Relaxed structures from a DFT study of these cases:
- an N vacancy with added S near the interface of Si3N4 on Si(001)
- an N vacancy near the interface of Si3N4 on Si(001)

They can include metastable forms and reference structures, such as a clean host or a free molecule. Learned potentials proposed many of the starting structures, and made any amorphous part.

A periodic cell (H18N71SSi163, charge -1), relaxed in r2SCAN:
253
Lattice="11.5491 0 0 0 11.5491 0 0.5542 0.4135 28.1478" pbc="T T T"
N 6.863 3.53 0.025
Si 6.568 8.949 0.047
N 11.401 5.024 0.092
N 6.562 10.637 0.124
H 0.113 5.986 0.277
N 4.039 3.922 0.471
N 4.162 0.224 0.577
Si 9.715 0.454 0.806
Si 9.922 4.556 0.979
Si 9.716 8.465 0.983
Si 2.479 3.454 1.147
Si 5.644 3.793 1.214
Si 2.553 11.516 1.239
Si 2.817 7.72 1.319
Si 5.651 11.412 1.414
Si 5.213 7.829 1.542
Si 9.967 2.368 2.217
Si 2.126 5.661 2.338
Si 9.768 6.386 2.378
Si 5.886 5.804 2.506
Si 9.628 10.203 2.49
Si 5.996 1.914 2.575
Si 2.164 9.63 2.569
Si 2.265 1.801 2.702
Si 5.716 9.673 2.927
Si 8.038 2.159 3.722
Si 0.187 6.051 3.697
Si 0.202 2.145 3.784
Si 7.872 6.045 3.771
Si 0.102 9.878 3.762
Si 3.965 5.768 3.883
Si 4.144 1.929 4.046
Si 7.822 9.844 3.954
Si 3.837 9.728 4.214
Si 0.185 4.103 5.106
Si 7.928 4.073 5.114
Si 0.17 7.92 5.137
Si 0.168 0.22 5.184
Si 7.892 0.268 5.22
Si 7.852 7.881 5.24
Si 4.044 3.922 5.294
Si 3.948 7.695 5.315
Si 3.999 0.12 5.478
Si 9.83 4.05 6.509
Si 9.813 7.852 6.546
Si 9.813 0.175 6.584
Si 2.064 4.025 6.561
Si 6.016 4.023 6.552
Si 2.022 7.842 6.612
Si 5.929 7.834 6.595
Si 2.012 0.201 6.679
Si 6.003 0.187 6.666
Si 9.816 2.139 7.906
Si 5.966 5.922 7.948
Si 9.816 5.939 7.924
Si 9.813 9.77 7.93
Si 2.04 2.146 7.983
Si 5.971 2.137 7.97
Si 2.057 5.925 7.957
Si 2.067 9.769 7.966
Si 5.964 9.763 7.953
Si 4.008 2.147 9.295
Si 7.908 2.132 9.294
Si 11.687 2.143 9.345
Si 4.013 5.949 9.282
Si 7.889 5.929 9.291
Si 11.711 5.924 9.33
Si 11.716 9.749 9.34
Si 4.019 9.776 9.296
Si 7.884 9.753 9.296
Si 4.019 0.178 10.599
Si 7.897 0.175 10.594
Si 11.721 0.172 10.63
Si 7.88 4.037 10.691
Si 4.003 4.061 10.679
Si 11.718 4.052 10.737
Si 4.017 7.847 10.684
Si 7.866 7.833 10.665
Si 11.724 7.819 10.723
Si 5.96 0.212 11.92
Si 2.108 0.2 11.968
Si 5.929 4.064 12.029
Si 5.949 7.827 12.047
Si 9.762 7.801 12.035
Si 9.801 11.677 11.97
Si 2.113 4.08 12.091
Si 9.787 4.055 12.067
Si 2.113 7.82 12.099
Si 5.888 2.108 13.318
Si 9.834 2.06 13.285
Si 9.789 9.742 13.327
Si 2.07 9.836 13.325
Si 5.999 9.843 13.259
Si 2.168 2.105 13.36
Si 5.899 5.927 13.494
Si 9.755 5.948 13.49
Si 2.13 5.935 13.589
Si 7.869 2.016 14.534
Si 4.066 9.963 14.544
Si 11.764 2.035 14.628
Si 7.876 9.737 14.683
Si 11.69 9.736 14.698
Si 4.042 2.198 14.815
Si 7.811 5.848 14.88
Si 11.674 5.942 14.877
Si 4.065 5.94 15.047
Si 7.896 11.721 15.947
Si 11.689 3.885 16.036
Si 4.125 8.174 15.972
Si 11.653 11.681 15.994
Si 7.887 3.75 16.07
Si 7.778 7.854 16.143
Si 4.066 11.766 16.063
Si 11.837 7.903 16.219
Si 4.044 3.933 16.486
H 9.636 9.779 17.149
Si 9.741 0.702 17.316
Si 9.827 3.177 17.263
Si 1.895 4.79 17.262
Si 9.755 8.286 17.301
Si 2.056 11.52 17.266
Si 2.343 8.536 17.408
Si 6.048 11.684 17.383
Si 5.907 8.508 17.466
Si 6.167 3.228 17.608
N 6.081 10.114 18.18
N 2.117 10.097 18.272
N 6.274 1.545 18.447
S 1.796 1.706 18.482
N 2.759 7.394 18.643
H 6.361 6.626 18.781
N 5.659 7.362 18.758
N 9.797 4.015 18.862
N 6.635 4.325 18.945
H 6.821 10.072 18.893
N 1.278 4.759 18.974
H 11.56 7.248 19.025
N 4.001 5.099 19.482
Si 4.19 6.827 19.453
N 11.129 9.909 19.482
Si 9.915 11.162 19.458
Si 9.832 8.708 19.606
Si 8.22 4.067 19.659
Si 11.326 4.279 19.729
Si 1.346 7.297 19.652
Si 1.251 10.122 19.819
N 8.727 10.055 20.107
Si 6.413 1.678 20.206
Si 5.358 4.28 20.189
Si 0.665 1.298 20.262
Si 2.447 4.914 20.314
N 10.565 0.819 20.448
H 9.94 1.603 20.621
N 7.821 2.62 20.618
N 1.643 8.731 20.621
N 5.1 2.684 20.704
N 0.48 2.951 20.654
H 3.997 10.249 20.903
N 1.532 11.47 20.937
N 1.77 6.347 20.961
N 9.307 7.765 20.993
N 8.382 5.058 21.076
H 6.13 8.645 21.062
N 4.194 7.173 21.228
N 10.943 5.096 21.263
N 5.995 0.547 21.506
H 6.515 5.77 21.597
Si 2.624 7.749 21.592
Si 8.354 9.208 21.595
N 5.789 5.069 21.677
Si 9.586 6.156 21.675
N 3.1 4.346 21.836
N 6.629 9.204 21.753
N 3.996 10.376 21.917
Si 11.242 3.541 22.047
Si 8.279 3.606 21.991
Si 4.883 1.777 22.154
Si 4.298 5.682 22.226
Si 5.713 10.562 22.299
Si 2.657 11.439 22.293
N 3.169 1.55 22.389
N 9.78 2.822 22.389
H 11.62 8.731 22.458
Si 2.506 3.087 22.85
H 11.046 11.53 22.811
N 11.331 7.985 23.081
N 0.814 3.04 23.212
N 2.445 8.086 23.18
N 8.976 9.542 23.229
N 9.288 6.423 23.416
N 7.975 3.815 23.713
N 5.442 2.023 23.817
Si 9.83 8.089 23.83
N 10.906 11.514 23.822
N 8.23 0.946 23.854
Si 9.099 2.427 23.899
N 4.225 5.927 23.93
N 2.127 10.826 23.881
Si 1.121 7.432 23.961
N 6.066 10.815 24.012
N 1.362 5.786 24.11
Si 9.238 11.081 24.175
H 4.46 7.921 24.261
Si 6.595 0.879 24.443
N 3.075 3.512 24.393
Si 2.688 9.236 24.39
H 0.597 5.275 24.539
Si 8.392 5.332 24.476
N 4.326 8.804 24.744
Si 11.979 2.737 24.837
Si 2.828 5.19 24.753
Si 0.802 11.528 24.8
N 7.042 6.301 24.893
Si 5.501 5.626 25.029
N 10.271 2.51 25.071
Si 4.469 2.784 25.071
Si 5.581 9.767 25.303
N 1.415 8.415 25.378
N 1.285 1.482 25.544
N 10.101 8.39 25.563
N 5.244 4.123 25.799
N 11.945 4.076 25.906
N 8.811 10.834 25.853
N 9.117 4.889 26.01
N 6.585 1.01 26.19
Si 10.304 3.721 26.248
N 11.876 10.707 26.169
N 3.926 1.721 26.318
N 6.992 8.836 26.291
Si 11.663 9.027 26.286
Si 8.826 9.223 26.358
N 2.818 5.327 26.495
Si 6.771 7.071 26.452
N 4.766 10.577 26.534
N 5.201 6.503 26.585
Si 2.307 1.711 26.942
Si 5.045 0.634 27.005
H 4.068 10.029 27.018
Si 8.009 11.936 27.03
Si 4.445 5.048 27.078
Si 1.417 4.567 27.161
H 10.249 3.253 27.63
Si 8.588 5.083 27.68
N 7.798 6.583 27.695
Si 12 11.069 27.844
N 9.044 1.323 27.899
N 2.056 3.174 27.941
H 2.994 8.317 28.035
N 2.042 11.876 27.997
H 7.755 2.976 28.115
H 8.395 7.312 28.075
N 8.85 9.002 28.069
N 11.609 9.238 28.052

A periodic cell (H18N71SSi163, net moment 1 μB), relaxed in r2SCAN:
253
Lattice="11.5491 0 0 0 11.5491 0 0.5542 0.4135 28.1478" pbc="T T T"
N 6.856 3.531 0.023
N 11.394 5.028 0.09
Si 6.563 8.951 0.057
N 6.553 10.639 0.122
H 0.114 5.985 0.288
N 4.036 3.926 0.469
N 4.157 0.221 0.576
Si 9.712 0.454 0.807
Si 9.919 4.558 0.985
Si 9.715 8.463 0.984
Si 2.477 3.459 1.153
Si 5.641 3.796 1.217
Si 2.549 11.516 1.244
Si 2.815 7.724 1.322
Si 5.646 11.415 1.418
Si 5.208 7.83 1.547
Si 9.968 2.369 2.218
Si 2.126 5.664 2.342
Si 9.767 6.389 2.381
Si 5.886 5.806 2.508
Si 9.63 10.205 2.488
Si 5.995 1.917 2.577
Si 2.164 9.632 2.575
Si 2.266 1.803 2.706
Si 5.718 9.675 2.929
Si 8.038 2.162 3.72
Si 0.187 6.056 3.699
Si 0.202 2.148 3.785
Si 7.872 6.049 3.772
Si 0.102 9.883 3.765
Si 3.966 5.772 3.885
Si 7.824 9.847 3.953
Si 4.146 1.931 4.05
Si 3.84 9.731 4.217
Si 0.189 4.108 5.105
Si 7.932 4.077 5.114
Si 0.172 7.925 5.139
Si 0.169 0.224 5.188
Si 7.896 0.272 5.22
Si 7.855 7.886 5.24
Si 4.049 3.926 5.297
Si 3.951 7.699 5.317
Si 4.006 0.122 5.484
Si 9.835 4.056 6.506
Si 9.815 7.859 6.546
Si 9.814 0.18 6.588
Si 2.067 4.03 6.559
Si 6.023 4.03 6.553
Si 2.024 7.846 6.612
Si 5.933 7.84 6.596
Si 2.016 0.203 6.68
Si 6.013 0.189 6.672
Si 9.821 2.148 7.903
Si 5.974 5.93 7.948
Si 9.822 5.945 7.92
Si 9.812 9.774 7.933
Si 5.981 2.146 7.969
Si 2.047 2.151 7.979
Si 2.062 5.93 7.954
Si 2.072 9.771 7.966
Si 5.975 9.763 7.96
Si 7.919 2.146 9.298
Si 11.694 2.149 9.339
Si 4.017 2.152 9.288
Si 7.899 5.941 9.291
Si 11.716 5.931 9.325
Si 4.018 5.955 9.278
Si 4.025 9.779 9.294
Si 7.892 9.751 9.315
Si 11.718 9.754 9.338
Si 4.027 0.185 10.591
Si 7.903 0.187 10.594
Si 11.723 0.179 10.622
Si 4.012 4.067 10.672
Si 7.892 4.057 10.695
Si 11.723 4.06 10.729
Si 7.887 7.825 10.693
Si 11.731 7.823 10.722
Si 4.026 7.851 10.681
Si 5.964 0.222 11.913
Si 2.113 0.207 11.951
Si 5.935 4.075 12.024
Si 9.807 11.681 11.964
Si 2.119 4.085 12.077
Si 9.803 4.069 12.071
Si 2.121 7.838 12.089
Si 5.952 7.825 12.052
Si 9.795 7.798 12.068
Si 6.027 9.848 13.239
Si 2.159 2.112 13.342
Si 5.892 2.124 13.309
Si 9.818 2.067 13.27
Si 9.806 9.758 13.337
Si 2.088 9.851 13.315
Si 5.917 5.921 13.507
Si 9.787 5.937 13.537
Si 2.144 5.946 13.567
Si 7.865 2.021 14.536
Si 4.093 9.972 14.509
Si 11.749 2.043 14.599
Si 7.887 9.74 14.678
Si 11.72 9.777 14.701
Si 4.029 2.201 14.793
Si 7.82 5.853 14.903
Si 11.735 5.968 14.916
Si 4.065 5.965 15.038
Si 7.891 11.721 15.937
Si 11.66 3.869 16.039
Si 4.141 8.208 15.962
Si 11.644 11.729 16.007
Si 4.108 11.768 16.029
Si 7.867 3.754 16.073
Si 7.776 7.865 16.144
Si 11.833 7.964 16.227
Si 4.069 3.923 16.481
H 9.618 9.792 17.166
Si 2.096 11.528 17.191
Si 9.719 0.703 17.317
Si 9.798 3.17 17.284
Si 9.744 8.298 17.305
Si 2.354 8.575 17.379
Si 6.061 11.689 17.388
Si 1.873 3.776 17.538
Si 5.913 8.518 17.469
Si 6.175 3.225 17.635
N 6.076 10.123 18.189
N 2.118 10.145 18.252
N 6.273 1.55 18.454
S 2.049 1.703 18.58
N 2.757 7.37 18.564
N 5.651 7.363 18.747
H 6.38 6.657 18.815
N 9.791 4.011 18.877
H 6.806 10.08 18.912
N 6.636 4.329 18.955
N 1.299 4.629 18.971
H 11.571 7.202 18.953
Si 4.181 6.815 19.421
Si 9.897 11.146 19.435
N 4.002 5.082 19.459
N 11.12 9.903 19.468
Si 1.352 7.309 19.58
Si 9.815 8.7 19.611
Si 8.213 4.069 19.679
Si 11.303 4.265 19.761
Si 1.238 10.125 19.792
N 8.719 10.051 20.108
Si 6.411 1.677 20.219
Si 5.359 4.283 20.198
Si 0.637 1.303 20.316
Si 2.462 4.908 20.307
N 10.55 0.826 20.402
H 9.92 1.61 20.561
N 7.82 2.617 20.625
N 1.653 8.726 20.558
N 5.099 2.689 20.71
N 0.461 2.937 20.676
N 1.745 6.339 20.882
H 3.999 10.264 20.884
N 1.528 11.477 20.907
N 9.291 7.758 20.99
H 6.124 8.656 21.044
N 8.381 5.053 21.092
N 4.165 7.162 21.198
N 10.941 5.091 21.272
N 5.988 0.546 21.506
H 6.511 5.779 21.604
Si 2.595 7.735 21.559
Si 8.344 9.205 21.603
N 5.779 5.083 21.675
Si 9.58 6.158 21.691
N 6.619 9.203 21.747
N 3.088 4.356 21.832
N 3.988 10.382 21.9
Si 8.276 3.6 22.008
Si 11.232 3.538 22.075
Si 4.88 1.778 22.162
Si 4.289 5.693 22.229
Si 5.705 10.56 22.303
Si 2.66 11.443 22.291
N 3.159 1.556 22.373
N 9.774 2.811 22.398
H 11.6 8.769 22.505
H 11.04 11.505 22.815
Si 2.502 3.093 22.856
N 11.312 7.972 23.061
N 2.418 8.082 23.143
N 0.812 3.036 23.221
N 8.969 9.539 23.228
N 9.284 6.418 23.424
N 7.97 3.809 23.722
N 5.435 2.02 23.817
Si 9.82 8.084 23.84
N 10.899 11.508 23.824
N 8.222 0.942 23.853
Si 9.092 2.42 23.915
N 4.217 5.936 23.928
Si 1.106 7.424 23.948
N 2.114 10.824 23.858
N 6.057 10.812 24.009
N 1.354 5.779 24.099
Si 9.229 11.078 24.182
H 4.45 7.914 24.25
Si 6.588 0.874 24.448
N 3.078 3.518 24.389
Si 2.677 9.229 24.365
Si 8.384 5.328 24.489
H 0.597 5.274 24.555
N 4.315 8.807 24.714
Si 11.976 2.735 24.85
Si 2.823 5.195 24.757
Si 0.799 11.529 24.801
N 7.037 6.302 24.892
Si 5.495 5.633 25.031
N 10.269 2.506 25.078
Si 4.467 2.786 25.078
Si 5.57 9.761 25.301
N 1.405 8.415 25.353
N 1.289 1.48 25.541
N 10.096 8.393 25.562
N 5.238 4.13 25.797
N 11.942 4.078 25.907
N 8.805 10.833 25.855
N 9.113 4.886 26.014
N 6.578 1.008 26.189
N 11.884 10.703 26.167
N 3.923 1.722 26.318
Si 10.3 3.72 26.258
N 6.984 8.837 26.285
Si 11.662 9.025 26.285
Si 8.818 9.222 26.362
N 2.811 5.332 26.493
Si 6.766 7.075 26.454
N 4.749 10.576 26.524
N 5.192 6.51 26.579
Si 2.306 1.711 26.95
Si 5.039 0.628 27.007
H 4.059 10.026 27.019
Si 8.003 11.936 27.035
Si 4.439 5.054 27.08
Si 1.413 4.57 27.167
H 10.25 3.251 27.638
Si 8.583 5.084 27.688
N 7.794 6.584 27.692
Si 11.999 11.068 27.845
N 9.042 1.323 27.897
N 2.055 3.176 27.941
H 2.991 8.324 28.038
N 11.606 9.235 28.046
N 2.039 11.877 28
H 7.749 2.977 28.116
H 8.383 7.313 28.083
N 8.844 9.003 28.071

A periodic cell (H18N71SSi163, charge -1), relaxed in r2SCAN:
253
Lattice="11.5491 0 0 0 11.5491 0 0.5542 0.4135 28.1478" pbc="T T T"
N 6.853 3.532 0.016
N 11.391 5.028 0.082
Si 6.564 8.951 0.058
N 6.551 10.639 0.117
H 0.123 5.977 0.298
N 4.035 3.924 0.464
N 4.156 0.219 0.57
Si 9.711 0.453 0.807
Si 9.918 4.558 0.985
Si 9.715 8.461 0.984
Si 2.476 3.459 1.151
Si 5.64 3.795 1.215
Si 2.547 11.516 1.242
Si 2.816 7.724 1.318
Si 5.644 11.415 1.416
Si 5.207 7.827 1.543
Si 9.967 2.37 2.217
Si 2.127 5.665 2.34
Si 9.767 6.39 2.378
Si 5.886 5.804 2.506
Si 9.63 10.205 2.485
Si 5.993 1.917 2.574
Si 2.162 9.631 2.57
Si 2.263 1.802 2.701
Si 5.718 9.673 2.924
Si 8.036 2.162 3.717
Si 0.187 6.054 3.697
Si 0.201 2.147 3.784
Si 7.872 6.047 3.77
Si 0.102 9.881 3.763
Si 3.966 5.772 3.883
Si 7.824 9.845 3.948
Si 4.143 1.932 4.045
Si 3.84 9.728 4.212
Si 0.19 4.107 5.104
Si 7.933 4.075 5.114
Si 0.174 7.923 5.139
Si 0.169 0.223 5.188
Si 7.896 0.27 5.216
Si 7.855 7.885 5.239
Si 4.048 3.926 5.296
Si 3.949 7.698 5.319
Si 4.005 0.12 5.477
Si 9.837 4.053 6.506
Si 9.816 7.856 6.545
Si 9.813 0.178 6.585
Si 2.068 4.026 6.561
Si 6.023 4.03 6.552
Si 2.023 7.842 6.615
Si 5.932 7.838 6.595
Si 2.017 0.199 6.678
Si 6.011 0.188 6.667
Si 9.823 2.144 7.9
Si 5.973 5.928 7.946
Si 9.821 5.944 7.918
Si 9.811 9.773 7.927
Si 2.052 2.147 7.978
Si 5.981 2.143 7.966
Si 2.063 5.926 7.957
Si 2.071 9.77 7.966
Si 5.973 9.763 7.955
Si 4.02 2.147 9.29
Si 7.921 2.144 9.295
Si 11.697 2.145 9.338
Si 4.019 5.95 9.281
Si 7.898 5.94 9.29
Si 11.715 5.93 9.325
Si 7.891 9.75 9.31
Si 4.024 9.775 9.294
Si 11.715 9.754 9.335
Si 4.029 0.181 10.594
Si 7.903 0.183 10.591
Si 11.725 0.177 10.626
Si 4.015 4.061 10.676
Si 7.892 4.054 10.694
Si 11.726 4.056 10.728
Si 4.024 7.848 10.684
Si 7.883 7.826 10.692
Si 11.73 7.824 10.72
Si 5.967 0.217 11.912
Si 2.115 0.204 11.955
Si 5.94 4.07 12.023
Si 9.805 11.68 11.963
Si 2.119 4.082 12.077
Si 9.804 4.066 12.065
Si 2.118 7.836 12.087
Si 5.95 7.821 12.053
Si 9.794 7.797 12.062
Si 6.028 9.843 13.239
Si 2.159 2.111 13.346
Si 5.892 2.119 13.307
Si 9.818 2.067 13.269
Si 2.091 9.848 13.318
Si 9.808 9.756 13.334
Si 5.914 5.915 13.505
Si 9.787 5.937 13.529
Si 2.14 5.946 13.566
Si 7.865 2.02 14.538
Si 4.096 9.971 14.515
Si 11.746 2.044 14.602
Si 7.89 9.737 14.677
Si 11.722 9.778 14.703
Si 4.032 2.198 14.797
Si 7.821 5.85 14.899
Si 11.729 5.968 14.917
Si 4.061 5.961 15.041
Si 7.892 11.717 15.938
Si 11.658 3.87 16.038
Si 4.142 8.201 15.962
Si 11.643 11.729 16.009
Si 4.107 11.77 16.033
Si 7.866 3.757 16.074
Si 7.777 7.862 16.142
Si 11.836 7.963 16.227
Si 4.069 3.919 16.479
H 9.607 9.793 17.187
Si 2.097 11.522 17.188
Si 9.718 0.707 17.316
Si 9.8 3.165 17.278
Si 9.743 8.297 17.302
Si 2.354 8.579 17.375
Si 6.06 11.685 17.384
Si 1.874 3.793 17.523
Si 5.914 8.514 17.465
Si 6.171 3.219 17.624
N 6.07 10.12 18.19
N 2.121 10.145 18.261
N 6.278 1.543 18.455
S 2.047 1.699 18.58
N 2.759 7.376 18.569
H 6.375 6.642 18.799
N 5.656 7.36 18.752
N 9.79 4.008 18.875
H 6.804 10.076 18.909
N 6.633 4.323 18.952
N 1.298 4.63 18.97
H 11.571 7.203 18.956
Si 4.182 6.816 19.418
Si 9.899 11.145 19.429
N 4.001 5.083 19.46
N 11.121 9.901 19.472
Si 1.353 7.31 19.579
Si 9.817 8.698 19.607
Si 8.211 4.066 19.672
Si 11.303 4.263 19.755
Si 1.239 10.125 19.794
N 8.721 10.049 20.106
Si 6.411 1.675 20.213
Si 5.358 4.279 20.192
Si 0.64 1.301 20.305
Si 2.459 4.908 20.302
N 10.552 0.821 20.403
H 9.923 1.609 20.55
N 7.819 2.616 20.625
N 1.65 8.726 20.565
N 5.098 2.686 20.707
N 0.458 2.934 20.672
N 1.745 6.339 20.883
H 3.996 10.258 20.885
N 1.525 11.475 20.913
N 9.293 7.757 20.99
H 6.128 8.659 21.037
N 8.379 5.053 21.088
N 4.166 7.161 21.199
N 10.941 5.09 21.269
N 5.989 0.545 21.505
H 6.509 5.775 21.599
Si 2.596 7.733 21.558
Si 8.346 9.205 21.598
N 5.778 5.077 21.673
Si 9.579 6.156 21.685
N 6.62 9.202 21.746
N 3.086 4.355 21.829
N 3.988 10.38 21.9
Si 8.274 3.599 22.003
Si 11.231 3.537 22.069
Si 4.88 1.777 22.158
Si 4.288 5.689 22.223
Si 5.706 10.559 22.299
Si 2.658 11.441 22.288
N 3.16 1.554 22.374
N 9.773 2.813 22.396
H 11.6 8.757 22.488
H 11.039 11.512 22.81
Si 2.501 3.091 22.852
N 11.313 7.972 23.062
N 2.42 8.081 23.143
N 0.811 3.035 23.218
N 8.969 9.538 23.225
N 9.284 6.416 23.421
N 7.968 3.808 23.719
N 8.222 0.942 23.85
N 5.435 2.02 23.814
Si 9.82 8.084 23.835
N 10.899 11.508 23.82
Si 9.091 2.42 23.91
N 4.217 5.934 23.924
Si 1.107 7.425 23.946
N 2.115 10.823 23.858
N 6.057 10.811 24.006
N 1.354 5.78 24.097
H 4.451 7.913 24.246
Si 9.229 11.077 24.178
Si 6.588 0.873 24.444
N 3.077 3.516 24.385
Si 2.678 9.228 24.364
Si 8.384 5.327 24.485
H 0.597 5.274 24.551
N 4.316 8.805 24.713
Si 11.975 2.734 24.845
Si 2.823 5.193 24.753
Si 0.798 11.528 24.798
N 7.036 6.3 24.887
Si 5.494 5.631 25.027
N 10.268 2.505 25.075
Si 4.466 2.784 25.074
Si 5.572 9.759 25.298
N 1.406 8.415 25.352
N 1.288 1.479 25.537
N 10.095 8.392 25.559
N 5.237 4.128 25.793
N 8.804 10.831 25.85
N 11.941 4.076 25.903
N 9.113 4.884 26.01
N 6.578 1.007 26.185
N 11.882 10.703 26.164
N 3.923 1.719 26.313
Si 10.3 3.719 26.255
N 6.984 8.835 26.278
Si 11.661 9.025 26.283
Si 6.765 7.074 26.448
Si 8.817 9.221 26.359
N 2.811 5.332 26.489
N 4.748 10.574 26.518
N 5.192 6.508 26.574
Si 2.305 1.71 26.946
Si 5.039 0.627 27.004
H 4.067 10.021 27.021
Si 8.003 11.935 27.032
Si 4.439 5.053 27.077
Si 1.412 4.568 27.163
H 10.25 3.249 27.635
Si 8.584 5.083 27.685
N 7.796 6.584 27.683
Si 11.997 11.068 27.843
N 9.044 1.322 27.891
N 2.056 3.175 27.933
H 2.99 8.326 28.034
N 11.605 9.234 28.042
N 2.039 11.876 27.994
H 7.746 2.978 28.11
H 8.382 7.314 28.078
N 8.844 9.003 28.066
